Relaxed structures: P21/m TiS3(10-1) on P42/mnm CoF2(110)

2 cells of TiS3(10-1) on 3 of CoF2(110), with [010] along [1-10]; the film is strained by −0.1% and −3.8% in the plane and +1.6% along its normal. The learned potential PET-MAD placed the film on the substrate, for up to three pairs of terminations. DFT then relaxed up to 6 Å on each side of the interface, with the rest of the substrate held and the rest of the film rigid, and the same atoms of each slab alone.

The interface (36 Co, 72 F, 60 S and 20 Ti atoms), relaxed in r2SCAN+rVV10:
188
Lattice="0 6.5501 0 -9.5367 0 0 0 0 56" pbc="T T F"
F -9.532 6.546 6.967
F -6.353 6.546 6.967
F -3.175 6.546 6.967
Co -7.942 0.004 8.087
Co -4.763 0.004 8.087
Co -1.585 0.004 8.087
F -7.943 2.069 8.113
F -4.764 2.069 8.113
F -1.585 2.069 8.113
F -7.945 4.491 8.133
F -4.766 4.491 8.133
F -1.587 4.491 8.133
Co -9.533 3.278 8.33
Co -6.354 3.278 8.33
Co -3.175 3.278 8.33
F -6.357 0.012 9.524
F -3.178 0.012 9.524
F 0.001 0.012 9.524
F -9.536 3.269 10.287
F -6.357 3.269 10.287
F -3.178 3.269 10.287
Co -6.359 0 11.511
Co -3.18 0 11.511
Co -0.001 0 11.511
F -7.948 1.29 11.56
F -4.769 1.29 11.56
F -1.591 1.29 11.56
Co -7.946 3.274 11.594
Co -4.767 3.274 11.594
Co -1.588 3.274 11.594
F -7.948 5.258 11.555
F -4.769 5.258 11.555
F -1.59 5.258 11.555
F -6.358 3.275 12.849
F -3.179 3.275 12.849
F 0 3.275 12.849
F -6.358 0 13.55
F -3.179 0 13.55
F 0 0 13.55
Co -7.947 0 14.837
Co -4.768 0 14.837
Co -1.589 0 14.837
F -7.947 1.988 14.837
F -4.768 1.988 14.837
F -1.589 1.988 14.837
Co -6.358 3.275 14.837
Co -3.179 3.275 14.837
Co 0 3.275 14.837
F -7.947 4.562 14.837
F -4.768 4.562 14.837
F -1.589 4.562 14.837
F -6.358 0 16.124
F -3.179 0 16.124
F 0 0 16.124
F -6.358 3.275 16.825
F -3.179 3.275 16.825
F 0 3.275 16.825
Co -6.358 0 18.112
Co -3.179 0 18.112
Co 0 0 18.112
F -7.947 1.287 18.112
F -4.768 1.287 18.112
F -1.589 1.287 18.112
Co -7.947 3.275 18.112
Co -4.768 3.275 18.112
Co -1.589 3.275 18.112
F -7.947 5.263 18.112
F -4.768 5.263 18.112
F -1.589 5.263 18.112
F -6.358 3.275 19.399
F -3.179 3.275 19.399
F 0 3.275 19.399
F -6.358 0 20.1
F -3.179 0 20.1
F 0 0 20.1
Co -7.949 0 21.382
Co -4.768 0 21.387
F -7.95 1.985 21.397
F -4.762 1.985 21.413
F -1.596 1.986 21.411
Co -6.356 3.277 21.416
Co -3.181 3.275 21.437
Co -0.003 3.276 21.404
F -7.951 4.566 21.396
F -4.76 4.566 21.408
F -1.598 4.563 21.407
Co -1.588 6.549 21.375
F -6.369 0.003 22.681
F -3.161 0 22.678
F -0.007 0.001 22.695
F -6.354 3.285 23.391
F -0.02 3.285 23.381
F -3.171 3.274 23.459
Co -9.531 0.007 24.678
Co -6.348 0.009 24.669
Co -3.187 0.009 24.661
F -4.761 1.246 24.676
Co -7.963 3.284 24.728
F -4.759 5.313 24.659
F -7.945 1.228 24.786
F -1.594 1.227 24.837
Co -4.762 3.289 24.839
Co -1.585 3.283 24.781
F -7.946 5.326 24.79
F -1.592 5.325 24.816
F -0.005 3.245 25.907
F -6.393 3.251 25.892
F -3.137 3.258 26.061
S -4.81 1.602 27.868
S -4.809 4.96 27.859
S -1.499 1.618 28.045
S -1.5 4.943 28.038
S -7.503 0.007 28.244
S -7.524 3.281 28.275
Ti -3.248 3.278 28.547
Ti -3.284 0.006 28.731
Ti -6.55 1.648 29.815
Ti -6.55 4.919 29.814
S -2.045 1.673 30.015
S -2.042 4.89 30.01
S -8.373 0.012 30.092
S -8.342 3.288 30.143
S -4.899 3.284 30.543
S -4.92 0.007 30.614
S -6.749 1.645 32.482
S -6.75 4.918 32.482
S -3.312 1.653 32.88
S -9.515 3.24 32.876
S -3.312 4.928 32.88
S -9.515 6.515 32.876
Ti -5.105 0.008 33.206
Ti -5.105 3.283 33.206
Ti -8.526 1.62 34.421
Ti -8.526 4.895 34.421
S -4.117 1.663 34.749
S -0.785 3.249 34.745
S -4.117 4.938 34.749
S -0.785 6.524 34.745
S -6.898 3.27 35.159
S -6.898 6.545 35.159
S -8.743 1.631 37.103
S -8.743 4.906 37.103
S -5.322 1.653 37.517
S -1.988 3.24 37.513
S -5.322 4.928 37.517
S -1.988 6.515 37.513
Ti -7.115 0.008 37.842
Ti -7.115 3.283 37.842
Ti -0.999 1.62 39.057
Ti -0.999 4.895 39.057
S -6.126 1.663 39.385
S -2.794 3.249 39.382
S -6.126 4.938 39.385
S -2.794 6.524 39.382
S -8.907 3.27 39.796
S -8.907 6.545 39.796
S -1.215 1.631 41.74
S -1.215 4.906 41.74
S -3.998 3.24 42.149
S -3.998 6.515 42.149
S -7.331 1.653 42.153
S -7.331 4.928 42.153
Ti -9.124 0.008 42.479
Ti -9.124 3.283 42.479
Ti -3.008 1.62 43.693
Ti -3.008 4.895 43.693
S -8.136 1.663 44.021
S -4.804 3.249 44.018
S -8.136 4.938 44.021
S -4.804 6.524 44.018
S -1.38 3.27 44.432
S -1.38 6.545 44.432
S -3.216 1.624 46.303
S -3.216 4.899 46.303
S -9.349 1.624 46.829
S -6.127 3.263 46.804
S -9.349 4.899 46.829
S -6.127 6.538 46.804
Ti -1.615 3.263 47.121
Ti -1.615 6.538 47.121
Ti -4.881 1.622 48.149
Ti -4.881 4.897 48.149
S -0.667 1.625 48.683
S -0.667 4.9 48.683
S -6.617 3.256 48.804
S -6.617 6.531 48.804
S -3.402 3.26 49.037
S -3.402 6.535 49.037

The strained slab of P21/m TiS3(10-1) alone (60 S and 20 Ti atoms), relaxed in r2SCAN+rVV10:
80
Lattice="0 6.5501 0 -9.5367 0 0 0 0 34.56" pbc="T T F"
S -4.729 1.646 6.678
S -4.729 4.921 6.678
S -1.498 1.642 6.91
S -1.498 4.918 6.911
S -7.44 0.008 7.049
S -7.44 3.283 7.049
Ti -3.25 0.006 7.563
Ti -3.25 3.281 7.563
Ti -6.508 1.647 8.618
Ti -6.508 4.922 8.618
S -8.314 0.012 8.893
S -1.98 1.647 8.901
S -8.314 3.287 8.893
S -1.981 4.922 8.902
S -4.89 0.009 9.433
S -4.89 3.284 9.433
S -6.742 1.645 11.303
S -6.742 4.92 11.303
S -3.3 1.655 11.706
S -9.503 3.241 11.702
S -3.3 4.93 11.706
S -9.503 6.517 11.702
Ti -5.093 0.01 12.032
Ti -5.093 3.285 12.032
Ti -8.514 1.622 13.246
Ti -8.514 4.897 13.246
S -4.104 1.665 13.574
S -0.773 3.252 13.571
S -4.104 4.94 13.574
S -0.773 6.527 13.571
S -6.885 3.272 13.985
S -6.885 6.547 13.985
S -8.73 1.633 15.929
S -8.73 4.908 15.929
S -5.309 1.655 16.343
S -1.976 3.241 16.338
S -5.309 4.93 16.343
S -1.976 6.517 16.338
Ti -7.103 0.01 16.668
Ti -7.103 3.285 16.668
Ti -0.986 1.622 17.883
Ti -0.986 4.897 17.883
S -6.114 1.665 18.211
S -2.782 3.252 18.208
S -6.114 4.94 18.211
S -2.782 6.527 18.208
S -8.895 3.272 18.622
S -8.895 6.547 18.622
S -1.203 1.633 20.566
S -1.203 4.908 20.566
S -7.319 1.655 20.979
S -3.985 3.241 20.975
S -7.319 4.93 20.979
S -3.985 6.517 20.975
Ti -9.112 0.01 21.304
Ti -9.112 3.285 21.304
Ti -2.996 1.622 22.519
Ti -2.996 4.897 22.519
S -8.123 1.665 22.847
S -4.792 3.252 22.844
S -8.123 4.94 22.847
S -4.792 6.527 22.844
S -1.368 3.272 23.258
S -1.368 6.547 23.258
S -3.203 1.626 25.129
S -3.203 4.901 25.129
S -6.115 3.265 25.63
S -6.115 6.54 25.63
S -9.337 1.626 25.655
S -9.337 4.901 25.655
Ti -1.603 3.265 25.947
Ti -1.603 6.54 25.947
Ti -4.868 1.624 26.975
Ti -4.868 4.899 26.975
S -0.655 1.627 27.509
S -0.655 4.902 27.509
S -6.605 3.258 27.63
S -6.605 6.533 27.63
S -3.39 3.262 27.863
S -3.39 6.537 27.863
